Relaxed structures from a DFT study of Si on In's site at the P core of the 90° Shockley partial in InP (F-43m)

They can include metastable forms and reference structures, such as a clean host or a free molecule. Learned potentials proposed many of the starting structures, and made any amorphous part.

The defect in the dipole's cell (In287P288Si, charge -2, net moment 1 μB), relaxed in r2SCAN:
576
Lattice="20.4103 -20.5032 0.021 22.9027 20.5032 -0.0398 0 0 16.707" pbc="T T T"
P 28.296 -7.276 0.002
In 30.696 -6.456 0.021
In 8.959 -6.377 0.006
P 30.765 -3.916 0.025
P 8.86 -3.82 0.009
In 18.94 -2.992 -0.004
P 19.359 -0.456 -0.009
In 8.194 0.404 0.029
P 36.862 2.906 -0.02
P 22.066 2.99 -0.009
P 29.317 2.975 -0.004
In 31.826 3.703 0.038
In 17.379 3.903 -0.007
In 24.487 3.861 -0.007
P 31.874 6.307 0.006
P 17.444 6.446 -0.003
P 24.599 6.42 -0.01
In 19.835 7.288 -0.012
In 27.022 7.268 -0.005
P 19.842 9.838 -0.013
P 27.054 9.83 -0.016
In 15.033 10.672 -0.003
In 22.239 10.698 -0.022
In 29.481 10.672 -0.009
P 14.984 13.224 0.019
P 29.447 13.238 -0.027
In 17.373 14.077 -0.03
In 33.135 -3.049 0.111
P 3.553 -0.442 0.058
In 14.547 0.592 0.195
P 33.722 -0.608 0.503
In 12.058 0.596 1.461
P 12.763 -3.728 1.924
P 35.987 -0.518 1.856
In 12.68 -6.31 2.022
P 29.926 -0.482 2.036
In 40.897 0.439 2.034
P 11.426 3.04 2.01
In 6.756 3.896 2.027
In 13.788 3.944 2.043
In 9.068 7.285 2.025
P 20.823 16.643 2.023
In 23.213 17.507 2.031
P 22.89 20.056 2.041
P 17.621 -17.514 2.075
In 20.024 -16.655 2.086
P 19.912 -14.098 2.085
P 27.085 -14.06 2.062
In 15.018 -13.29 2.09
In 22.316 -13.245 2.086
P 15.038 -10.702 2.085
P 22.287 -10.686 2.084
P 29.454 -10.678 2.072
In 31.866 -9.893 2.082
In 10.222 -9.786 2.099
In 17.462 -9.835 2.089
In 24.686 -9.821 2.087
P 31.859 -7.362 2.086
P 17.524 -7.266 2.095
P 24.723 -7.267 2.086
P 10.239 -7.192 2.092
In 19.951 -6.41 2.09
In 27.124 -6.417 2.086
P 27.227 -3.866 2.079
P 5.228 -3.82 2.098
P 20.111 -3.849 2.097
In 22.54 -2.973 2.081
In 29.621 -3.02 2.091
In 36.512 -2.995 2.067
In 7.652 -2.92 2.135
In 15.291 -2.936 2.058
P 15.907 -0.446 2.115
P 22.886 -0.427 2.092
In 4.797 0.429 2.125
In 18.278 0.423 2.108
In 25.306 0.457 2.065
P 4.395 2.975 2.066
P 18.505 2.981 2.082
P 25.683 3 2.085
In 35.541 3.669 2.061
In 28.141 3.841 2.096
In 20.898 3.855 2.086
P 35.502 6.288 2.057
P 21.004 6.413 2.08
P 28.234 6.407 2.086
P 13.841 6.479 2.074
In 30.686 7.21 2.101
In 16.242 7.282 2.077
In 23.407 7.282 2.079
P 16.237 9.829 2.08
P 23.437 9.842 2.071
P 30.712 9.801 2.076
In 18.631 10.68 2.071
In 25.849 10.701 2.071
P 18.577 13.228 2.057
P 25.814 13.262 2.06
In 20.965 14.095 2.054
In 28.233 14.121 2.064
In 34.23 -6.483 2.172
P 7.251 -0.379 2.248
P 33.022 2.828 2.173
P 34.174 -3.958 2.258
In 32.327 0.317 2.416
P 12.323 -0.423 3.851
In 37.234 0.411 3.914
P 13.869 -7.192 4.146
P 37.703 -3.884 4.147
In 11.652 -2.891 4.084
P 39.701 -0.432 4.091
In 28.823 0.426 4.102
P 14.921 2.973 4.117
P 36.875 2.959 4.135
P 7.877 3.105 4.139
In 39.292 3.834 4.122
In 10.267 3.941 4.109
P 10.259 6.483 4.116
In 34.313 7.216 4.144
P 22.171 13.24 4.145
P 29.516 13.305 4.145
In 24.573 14.097 4.144
P 24.432 16.65 4.13
In 19.649 17.528 4.118
P 21.23 -17.52 4.175
In 23.627 -16.663 4.179
P 16.285 -14.104 4.172
P 23.509 -14.107 4.175
In 25.903 -13.25 4.169
In 18.7 -13.249 4.173
P 11.425 -10.693 4.183
P 18.683 -10.687 4.173
P 25.858 -10.698 4.172
In 28.255 -9.869 4.165
In 13.838 -9.78 4.164
In 21.095 -9.831 4.174
P 21.148 -7.272 4.175
P 28.255 -7.33 4.172
In 30.667 -6.585 4.172
In 16.32 -6.372 4.181
In 23.554 -6.401 4.173
In 9.039 -6.249 4.183
P 30.654 -4.07 4.152
P 16.445 -3.808 4.191
P 23.698 -3.846 4.176
P 9.074 -3.639 4.192
In 3.936 -2.994 4.175
In 18.916 -2.972 4.185
In 26.103 -2.979 4.17
P 3.563 -0.448 4.172
P 19.339 -0.436 4.249
P 26.426 -0.433 4.171
In 1.16 0.432 4.151
In 14.719 0.398 4.192
In 21.759 0.439 4.21
P 22.076 2.99 4.175
P 29.35 2.95 4.189
In 17.308 3.838 4.158
In 24.494 3.866 4.172
P 31.885 6.32 4.21
P 17.403 6.399 4.165
P 24.612 6.429 4.166
In 12.656 7.293 4.164
In 19.8 7.259 4.163
In 27.034 7.291 4.167
P 12.646 9.83 4.168
P 19.822 9.815 4.158
P 27.081 9.859 4.157
In 15.052 10.634 4.182
In 22.22 10.684 4.157
In 29.512 10.719 4.157
P 15.03 13.169 4.209
In 17.396 14.075 4.152
In 31.869 3.723 4.265
In 32.957 -3.123 4.375
In 8.368 0.587 4.378
P 32.276 -0.637 4.987
In 10.851 0.588 5.65
P 30.245 -0.621 5.961
P 36.249 -0.481 6.057
In 29.625 -3.105 6.227
In 36.527 -3.027 6.23
In 40.891 0.439 6.173
P 11.432 3.04 6.174
In 35.662 3.831 6.248
In 13.822 3.862 6.221
In 28.136 3.855 6.248
P 13.835 6.42 6.236
P 35.563 6.398 6.24
In 9.069 7.281 6.218
In 23.399 7.275 6.249
P 23.431 9.834 6.244
In 18.632 10.665 6.248
In 25.844 10.689 6.243
P 18.588 13.214 6.238
P 25.804 13.248 6.231
In 20.972 14.099 6.235
In 28.222 14.101 6.226
P 20.83 16.652 6.223
In 23.221 17.52 6.226
P 22.91 20.074 6.21
P 17.613 -17.515 6.261
In 20.024 -16.66 6.266
P 19.91 -14.1 6.266
P 27.085 -14.064 6.272
In 15.075 -13.231 6.26
In 22.316 -13.248 6.266
P 15.06 -10.66 6.25
P 22.287 -10.688 6.265
P 29.455 -10.676 6.257
In 31.859 -9.867 6.28
In 10.224 -9.781 6.27
In 17.486 -9.818 6.261
In 24.685 -9.822 6.257
P 17.543 -7.256 6.256
P 24.723 -7.268 6.264
P 31.855 -7.331 6.285
P 10.239 -7.19 6.27
In 34.25 -6.516 6.316
In 19.967 -6.404 6.265
In 27.127 -6.434 6.262
In 12.679 -6.309 6.259
P 27.224 -3.883 6.266
P 5.207 -3.848 6.253
P 20.129 -3.848 6.265
P 12.751 -3.723 6.266
In 22.559 -2.976 6.278
In 7.619 -2.928 6.258
In 15.258 -2.918 6.301
P 7.005 -0.437 6.313
P 22.947 -0.434 6.282
In 4.637 0.424 6.298
In 18.112 0.433 6.322
In 25.355 0.461 6.284
P 4.383 2.983 6.256
P 18.476 2.98 6.253
P 25.688 3.007 6.263
In 20.881 3.846 6.254
In 6.756 3.888 6.255
P 20.995 6.408 6.251
P 28.234 6.418 6.257
In 30.679 7.24 6.277
In 16.229 7.258 6.257
P 16.239 9.806 6.273
P 30.708 9.823 6.252
P 34.207 -3.982 6.408
P 15.654 -0.379 6.421
P 33.241 2.92 6.362
In 33.936 0.437 6.608
P 10.582 -0.44 8.025
In 37.389 0.389 8.147
In 29.16 0.433 8.231
In 25.897 -13.195 8.345
P 25.88 -10.645 8.348
In 13.849 -9.811 8.348
In 28.284 -9.808 8.341
P 13.904 -7.237 8.324
In 16.345 -6.4 8.35
P 37.658 -3.916 8.346
P 16.5 -3.845 8.347
In 11.277 -2.91 8.256
P 39.783 -0.45 8.281
P 26.664 -0.425 8.283
P 36.886 2.926 8.328
P 7.935 2.983 8.321
P 22.066 2.994 8.346
P 29.401 2.978 8.306
P 15 3.106 8.333
In 39.292 3.843 8.321
In 10.293 3.899 8.274
In 17.374 3.906 8.346
In 24.485 3.867 8.344
P 10.256 6.448 8.301
P 17.44 6.449 8.345
P 24.597 6.425 8.342
In 34.315 7.231 8.336
In 12.656 7.261 8.323
In 19.831 7.292 8.341
In 27.021 7.268 8.344
P 12.647 9.804 8.338
P 19.84 9.842 8.339
P 27.054 9.831 8.335
In 22.238 10.7 8.333
In 29.479 10.678 8.339
P 29.446 13.243 8.324
P 22.186 13.254 8.325
In 17.396 14.047 8.328
In 24.59 14.108 8.323
P 24.463 16.662 8.311
In 19.617 17.496 8.318
P 21.224 -17.519 8.36
In 23.617 -16.656 8.362
P 16.285 -14.095 8.355
P 23.515 -14.094 8.356
In 18.703 -13.241 8.358
P 11.424 -10.681 8.366
P 18.686 -10.676 8.355
In 21.101 -9.82 8.356
P 21.159 -7.258 8.358
P 28.316 -7.255 8.352
In 8.959 -6.376 8.362
In 23.571 -6.389 8.359
In 30.718 -6.42 8.363
P 30.803 -3.86 8.36
P 8.859 -3.818 8.363
P 23.749 -3.829 8.367
In 3.971 -2.982 8.354
In 18.948 -2.985 8.358
In 26.174 -2.957 8.375
P 3.562 -0.441 8.426
P 19.371 -0.449 8.354
In 1.14 0.43 8.373
In 8.194 0.405 8.386
In 21.78 0.443 8.356
In 31.901 3.739 8.42
P 31.893 6.333 8.361
In 15.043 10.639 8.364
P 15.009 13.186 8.402
In 33.209 -3.081 8.576
In 14.541 0.594 8.551
P 34.012 -0.634 8.996
In 12.055 0.595 9.816
P 36.002 -0.607 10.042
P 12.761 -3.727 10.279
P 17.622 -17.511 10.445
In 20.028 -16.652 10.45
P 19.915 -14.094 10.446
P 27.086 -14.052 10.419
In 15.024 -13.288 10.446
In 22.32 -13.237 10.444
P 15.042 -10.7 10.441
P 22.3 -10.676 10.442
P 29.449 -10.667 10.43
In 31.856 -9.882 10.442
In 17.467 -9.832 10.445
In 24.701 -9.805 10.443
P 31.836 -7.343 10.449
P 10.239 -7.189 10.448
P 24.754 -7.249 10.445
In 19.961 -6.403 10.447
In 27.157 -6.39 10.443
In 12.68 -6.308 10.38
In 22.562 -2.961 10.446
In 15.288 -2.934 10.411
P 30.079 -0.452 10.422
P 22.982 -0.421 10.43
In 25.445 0.443 10.393
In 40.848 0.44 10.41
P 4.398 2.98 10.424
P 11.424 3.039 10.364
P 18.503 2.986 10.433
P 25.704 2.997 10.416
In 35.532 3.671 10.418
In 28.161 3.818 10.418
In 6.758 3.902 10.384
In 13.786 3.942 10.397
In 20.896 3.862 10.437
P 35.509 6.286 10.41
P 21.002 6.419 10.432
P 28.243 6.391 10.42
P 13.842 6.476 10.428
In 30.682 7.231 10.446
In 9.066 7.293 10.383
In 16.247 7.266 10.435
In 23.406 7.285 10.432
P 16.249 9.808 10.444
P 23.438 9.843 10.425
P 30.709 9.816 10.426
In 18.638 10.672 10.431
In 25.85 10.7 10.424
P 18.587 13.22 10.425
P 25.816 13.261 10.415
In 20.972 14.093 10.415
In 28.235 14.122 10.419
P 20.837 16.643 10.399
In 23.222 17.514 10.395
P 22.854 20.061 10.402
In 10.223 -9.781 10.461
P 17.532 -7.261 10.451
In 34.227 -6.564 10.544
P 5.23 -3.82 10.455
P 20.129 -3.841 10.455
P 27.332 -3.837 10.469
In 36.484 -3.097 10.464
In 29.745 -2.987 10.482
In 7.653 -2.92 10.49
P 15.905 -0.444 10.468
In 4.801 0.432 10.49
In 18.274 0.428 10.461
P 7.254 -0.378 10.606
P 33.03 2.825 10.551
P 34.116 -4.023 10.781
In 32.491 0.281 10.797
P 12.321 -0.424 12.205
In 11.651 -2.892 12.438
P 39.561 -0.442 12.413
P 21.236 -17.515 12.533
In 23.632 -16.652 12.535
P 16.264 -14.131 12.53
P 23.52 -14.093 12.53
In 18.682 -13.262 12.532
In 25.913 -13.224 12.524
P 11.426 -10.707 12.539
P 18.681 -10.696 12.528
P 25.886 -10.665 12.527
In 13.835 -9.788 12.522
In 21.095 -9.831 12.529
In 28.284 -9.81 12.524
P 21.161 -7.269 12.529
P 28.315 -7.255 12.533
P 13.869 -7.198 12.5
In 16.318 -6.375 12.534
In 23.57 -6.39 12.53
In 9.038 -6.249 12.54
P 37.691 -3.894 12.539
P 16.443 -3.809 12.541
P 23.74 -3.834 12.529
P 9.074 -3.64 12.547
In 3.939 -2.992 12.531
In 18.912 -2.969 12.53
In 26.154 -2.957 12.541
P 3.548 -0.448 12.526
P 26.541 -0.418 12.523
In 37.015 0.335 12.467
In 1.139 0.433 12.509
In 14.716 0.397 12.545
In 21.786 0.438 12.527
P 36.828 2.908 12.488
P 14.923 2.972 12.47
P 22.083 2.991 12.516
P 29.335 2.98 12.535
P 7.878 3.105 12.493
In 17.31 3.834 12.514
In 39.252 3.802 12.486
In 10.267 3.941 12.463
In 24.505 3.86 12.51
P 31.875 6.347 12.549
P 17.408 6.394 12.526
P 24.616 6.423 12.511
P 10.259 6.483 12.469
In 34.314 7.197 12.511
In 12.656 7.291 12.516
In 19.803 7.258 12.521
In 27.041 7.278 12.507
P 12.646 9.828 12.518
P 19.827 9.814 12.519
P 27.083 9.849 12.505
In 15.059 10.607 12.544
In 22.224 10.682 12.514
In 29.51 10.72 12.512
P 22.175 13.238 12.505
P 29.516 13.305 12.5
In 17.396 14.065 12.516
In 24.576 14.097 12.5
P 24.438 16.65 12.489
In 19.629 17.533 12.474
In 30.726 -6.464 12.551
P 30.937 -3.897 12.569
Si 33.086 -3.141 12.646
P 19.357 -0.434 12.586
In 28.983 0.434 12.569
In 31.825 3.765 12.615
P 15.04 13.138 12.577
P 33.569 -0.981 12.698
In 8.372 0.588 12.734
In 10.853 0.589 14.005
P 34.098 -3.936 14.538
In 40.798 0.412 14.513
P 11.435 3.04 14.527
P 22.852 20.075 14.547
P 17.595 -17.529 14.611
In 20.006 -16.67 14.616
P 19.905 -14.107 14.619
P 27.085 -14.061 14.624
In 15.018 -13.293 14.616
In 22.311 -13.246 14.618
P 15.039 -10.706 14.602
P 22.294 -10.683 14.617
P 29.453 -10.673 14.61
In 31.856 -9.872 14.628
In 10.224 -9.79 14.624
In 17.464 -9.843 14.613
In 24.693 -9.806 14.61
P 17.532 -7.276 14.606
P 31.845 -7.337 14.644
P 10.238 -7.196 14.624
P 24.749 -7.248 14.617
In 34.22 -6.484 14.635
In 19.957 -6.414 14.612
In 27.153 -6.386 14.622
In 12.678 -6.314 14.611
P 5.209 -3.851 14.608
P 20.118 -3.856 14.607
P 27.335 -3.834 14.608
P 12.75 -3.726 14.619
In 22.545 -2.979 14.609
In 7.619 -2.928 14.612
In 29.74 -2.934 14.639
In 36.47 -2.921 14.565
P 36.004 -0.452 14.612
P 22.935 -0.438 14.61
P 30.198 -0.43 14.64
In 4.637 0.423 14.644
In 25.343 0.459 14.592
P 4.387 2.983 14.608
P 18.482 2.977 14.606
P 25.679 3.006 14.609
In 35.537 3.654 14.613
In 20.889 3.841 14.601
In 6.758 3.89 14.607
In 13.825 3.86 14.574
In 28.124 3.86 14.615
P 35.512 6.277 14.593
P 13.838 6.417 14.587
P 21 6.403 14.605
P 28.228 6.422 14.609
In 30.673 7.241 14.633
In 9.067 7.284 14.569
In 16.232 7.253 14.617
In 23.407 7.267 14.6
P 16.244 9.8 14.636
P 23.436 9.827 14.598
P 30.706 9.823 14.606
In 18.633 10.668 14.606
In 25.849 10.681 14.593
P 18.585 13.216 14.603
P 25.807 13.241 14.584
In 20.966 14.104 14.588
In 28.223 14.098 14.582
P 20.824 16.656 14.569
In 23.211 17.526 14.574
In 15.256 -2.92 14.652
P 7.004 -0.438 14.663
In 18.119 0.43 14.661
P 33.061 2.788 14.665
P 15.658 -0.38 14.769
In 32.844 0.173 14.869
P 10.584 -0.441 16.379
In 11.278 -2.911 16.609
In 37.325 0.345 16.581
In 28.897 0.439 16.622
In 10.295 3.898 16.625
P 10.258 6.447 16.649
In 19.586 17.506 16.649
P 21.219 -17.524 16.704
In 23.612 -16.661 16.71
P 16.272 -14.107 16.706
P 23.511 -14.1 16.706
In 18.688 -13.25 16.707
In 25.892 -13.203 16.697
P 11.417 -10.707 16.714
P 18.676 -10.685 16.705
P 25.871 -10.655 16.701
In 13.839 -9.827 16.695
In 21.091 -9.828 16.704
In 28.274 -9.823 16.697
P 21.146 -7.267 16.706
P 13.899 -7.25 16.674
In 16.338 -6.409 16.698
In 23.556 -6.398 16.702
P 16.493 -3.852 16.696
P 37.621 -3.894 16.653
P 23.716 -3.842 16.697
In 3.967 -2.982 16.704
In 26.132 -2.965 16.679
P 26.469 -0.422 16.688
P 39.758 -0.448 16.661
In 1.126 0.424 16.697
In 21.763 0.441 16.686
P 7.937 2.982 16.672
P 15.004 3.106 16.686
In 39.256 3.83 16.665
In 34.301 7.196 16.677
In 12.659 7.258 16.672
P 12.65 9.799 16.681
P 22.184 13.252 16.674
In 24.588 14.106 16.672
P 24.459 16.66 16.655
